Relaxed surfaces of Ta2TlNaO7 (Imma)

Miller indices refer to the conventional cell with roughly a = 7.4 Å, b = 7.3 Å, c = 10.4 Å. A slab's termination, or an adsorbate's site, needn't be the most stable one. Unless it was free, the lattice is the bulk crystal's, which may come from another functional.

A (010) slab (6 Na, 42 O, 12 Ta and 6 Tl atoms), relaxed in r2SCAN+rVV10:
66
Lattice="7.3922 0 0 0 10.5055 0 0 0 26.623" pbc="T T F"
O 1.641 9.698 7.242
O 5.751 9.698 7.242
Tl 3.696 10.136 7.811
Ta 0 0.045 7.898
O 1.272 1.551 8.153
O 6.12 1.551 8.153
O 3.696 2.197 9.292
O 0 9.866 9.595
Ta 1.78 2.484 9.749
Ta 5.612 2.484 9.749
O 0 3.28 9.744
O 3.696 6.052 9.698
Na 1.918 7.564 9.767
Na 5.474 7.564 9.767
O 3.696 9.327 9.825
O 0 6.422 9.957
O 2.273 3.91 10.945
O 5.119 3.91 10.945
O 1.504 1.2 11.031
O 5.888 1.2 11.031
Ta 3.696 5.23 11.319
Tl 0 5.238 11.514
Ta 0 10.34 11.567
Tl 3.696 10.33 11.596
O 2.286 6.545 11.93
O 5.107 6.545 11.93
O 1.428 9.184 11.912
O 5.965 9.184 11.912
O 0 0.671 13.312
O 3.696 1.004 13.312
Na 2.002 2.865 13.312
Na 5.39 2.865 13.312
O 0 4.16 13.312
O 3.696 4.588 13.312
O 0 7.271 13.312
Ta 1.879 7.716 13.312
Ta 5.513 7.716 13.312
O 3.696 8.604 13.312
O 2.286 6.545 14.693
O 5.107 6.545 14.693
O 1.428 9.184 14.711
O 5.965 9.184 14.711
Tl 3.696 10.33 15.027
Tl 0 5.238 15.109
Ta 0 10.34 15.056
Ta 3.696 5.23 15.304
O 1.504 1.2 15.592
O 5.888 1.2 15.592
O 2.273 3.91 15.678
O 5.119 3.91 15.678
O 0 6.422 16.666
O 3.696 9.327 16.798
Ta 1.78 2.484 16.875
Ta 5.612 2.484 16.875
O 0 3.28 16.879
O 3.696 6.052 16.925
Na 1.918 7.564 16.856
Na 5.474 7.564 16.856
O 0 9.866 17.028
O 3.696 2.197 17.331
O 1.272 1.551 18.47
O 6.12 1.551 18.47
Ta 0 0.045 18.725
Tl 3.696 10.136 18.812
O 1.641 9.698 19.381
O 5.751 9.698 19.381

A (213) slab (10 Na, 70 O, 20 Ta and 10 Tl atoms), relaxed in r2SCAN+rVV10 with the first 43 atoms held:
110
Lattice="7.3769 0 0 3.4355 15.9218 0 0 0 26.5832" pbc="T T F"
Ta 1.837 2.116 11.171
Tl 5.525 2.116 11.171
Ta 3.554 10.077 11.171
Ta 7.243 10.077 11.171
O 9.096 9.39 11.352
O 0.412 0.961 11.883
O 3.25 0.953 11.902
O 5.458 6.868 11.936
O 7.639 11.645 12.248
O 1.559 6.341 12.265
O 3.092 11.639 12.274
Na 3.621 5.038 12.371
Tl 7.31 5.038 12.371
Na 5.339 12.999 12.371
Ta 9.028 12.999 12.371
O 5.684 3.735 12.477
O 7.586 14.36 12.468
O 10.416 14.353 12.494
O 1.785 3.209 12.806
O 3.993 9.124 12.84
O 6.831 9.116 12.859
O 5.523 0.686 13.39
Ta 0 0 13.571
Ta 3.688 0 13.571
Tl 1.718 7.961 13.571
Ta 5.406 7.961 13.571
O 5.289 15.236 13.751
O 3.982 6.806 14.283
O 6.82 6.798 14.301
O 9.027 12.713 14.335
O 0.397 1.568 14.647
O 3.226 1.562 14.674
O 5.128 12.187 14.664
Ta 1.785 2.923 14.77
Na 5.473 2.923 14.77
Tl 3.503 10.884 14.77
Na 7.191 10.884 14.77
O 3.173 4.277 14.893
O 7.72 4.283 14.867
O 9.254 9.58 14.876
O 5.355 9.054 15.205
O 7.562 14.969 15.239
O 10.4 14.961 15.258
O 0.929 0.597 6.541
O 3.188 3.234 7.289
O 5.382 10.896 7.422
Na 5.813 1.423 7.471
Ta 1.975 1.591 7.543
O 7.816 3.057 7.516
O 1.987 8.803 7.596
Tl 3.714 9.728 7.574
O 3.559 0.573 7.723
Na 7.226 9.485 7.732
O 5.4 8.1 7.842
O 3.091 12.998 7.872
O 7.553 13.355 8.153
Tl 5.307 12.554 8.609
Ta 3.651 4.177 8.851
Ta 7.413 4.21 8.914
Ta 9.043 12.415 8.898
O 5.515 3.497 9.008
O 1.834 4.87 9.014
O 4.18 5.924 9.106
O 6.804 5.968 9.088
O 1.566 1.285 9.441
Ta 5.453 7.397 9.503
O 7.788 10.984 9.485
Tl 7.208 15.207 9.494
Na 1.782 7.417 9.604
O 3.055 11.048 9.571
O 5.49 0.524 9.886
O 5.484 14.071 10.031
O 3.97 8.472 10.139
O 6.917 8.477 10.102
Na 3.471 15.183 10.188
O 9.166 13.457 10.431
O 3.31 3.275 10.523
O 7.738 3.402 10.62
O 5.404 10.738 11.018
O 1.758 6.586 15.748
Tl 5.288 13.889 15.83
Ta 3.604 5.843 15.975
Ta 7.299 5.819 15.98
Ta 8.94 13.918 16.064
O 5.451 5.211 16.194
O 1.751 2.528 16.782
O 7.268 10.145 16.77
O 3.029 12.656 16.8
O 7.372 12.752 16.939
Na 7.282 0.724 16.992
O 5.245 1.94 16.964
Na 9.157 8.527 16.956
Tl 3.68 0.666 17.067
O 4.147 7.465 17.13
O 6.903 7.478 17.084
Ta 5.545 8.711 17.106
O 5.407 15.447 17.17
O 3.686 10.064 17.299
O 3.014 4.965 17.606
O 7.855 4.989 17.616
O 8.945 14.977 17.553
Ta 7.064 11.291 18.151
Ta 3.379 11.572 18.219
Ta 1.732 3.636 18.268
O 5.144 12.118 18.618
Tl 5.391 3.318 18.652
O 5.967 9.719 18.75
O 8.892 11.333 18.911
O 3.272 2.938 19.232
O 7.508 2.956 19.167

A (010) slab (10 Na, 70 O, 20 Ta and 10 Tl atoms), relaxed in r2SCAN+rVV10 with the first 34 atoms held:
110
Lattice="7.3922 0 0 0 10.5055 0 0 0 33.8801" pbc="T T F"
O 2.258 6.554 14.707
O 5.135 6.554 14.707
O 1.438 9.204 14.707
O 5.954 9.204 14.707
Ta 0 0 15.126
Tl 3.696 0 15.126
Tl 0 5.253 15.126
Ta 3.696 5.253 15.126
O 1.438 1.302 15.544
O 5.954 1.302 15.544
O 2.258 3.951 15.544
O 5.135 3.951 15.544
O 3.696 1.942 16.94
Ta 1.848 2.626 16.94
Ta 5.544 2.626 16.94
O 0 3.311 16.94
O 3.696 5.949 16.94
O 0 6.283 16.94
Na 1.848 7.879 16.94
Na 5.544 7.879 16.94
O 3.696 9.475 16.94
O 0 9.809 16.94
O 1.438 1.302 18.336
O 5.954 1.302 18.336
O 2.258 3.951 18.336
O 5.135 3.951 18.336
Ta 0 0 18.754
Tl 3.696 0 18.754
Tl 0 5.253 18.754
Ta 3.696 5.253 18.754
O 2.258 6.554 19.173
O 5.135 6.554 19.173
O 1.438 9.204 19.173
O 5.954 9.204 19.173
O 1.65 9.938 7.253
O 5.742 9.938 7.253
Ta 0 0.248 7.879
Tl 3.696 10.439 7.921
O 1.258 1.783 8.149
O 6.134 1.783 8.149
O 3.696 2.079 9.326
O 3.696 6.276 9.642
O 0 10.04 9.57
Ta 1.786 2.547 9.806
Ta 5.606 2.547 9.806
Na 1.884 7.749 9.769
Na 5.508 7.749 9.769
O 0 6.527 9.938
O 3.696 9.428 9.851
O 0 3.298 9.953
O 2.339 4.039 10.837
O 5.054 4.039 10.837
O 1.544 1.253 11.095
O 5.848 1.253 11.095
Ta 3.696 5.434 11.224
Tl 0 5.361 11.509
Ta 0 10.398 11.57
Tl 3.696 10.406 11.631
O 1.405 9.189 11.891
O 5.988 9.189 11.891
O 2.273 6.606 11.953
O 5.119 6.606 11.953
O 0 0.712 13.267
O 3.696 1.068 13.345
O 0 4.252 13.31
O 3.696 4.651 13.293
Ta 1.862 7.83 13.349
Ta 5.53 7.83 13.349
O 3.696 8.632 13.325
Na 1.953 2.813 13.376
Na 5.439 2.813 13.376
O 0 7.257 13.376
O 3.696 1.068 20.535
Na 1.953 2.813 20.504
Na 5.439 2.813 20.504
O 0 7.257 20.504
Ta 1.862 7.83 20.531
Ta 5.53 7.83 20.531
O 0 0.712 20.613
O 0 4.252 20.57
O 3.696 4.651 20.587
O 3.696 8.632 20.555
O 2.273 6.606 21.927
O 5.119 6.606 21.927
O 1.405 9.189 21.989
O 5.988 9.189 21.989
Tl 3.696 10.406 22.25
Ta 0 10.398 22.31
Tl 0 5.361 22.371
Ta 3.696 5.434 22.656
O 1.544 1.253 22.785
O 5.848 1.253 22.785
O 2.339 4.039 23.043
O 5.054 4.039 23.043
O 0 3.298 23.927
O 0 6.527 23.942
O 3.696 9.428 24.029
Ta 1.786 2.547 24.074
Ta 5.606 2.547 24.074
Na 1.884 7.749 24.111
Na 5.508 7.749 24.111
O 3.696 6.276 24.238
O 0 10.04 24.31
O 3.696 2.079 24.554
O 1.258 1.783 25.731
O 6.134 1.783 25.731
Ta 0 0.248 26.001
Tl 3.696 10.439 25.959
O 1.65 9.938 26.627
O 5.742 9.938 26.627
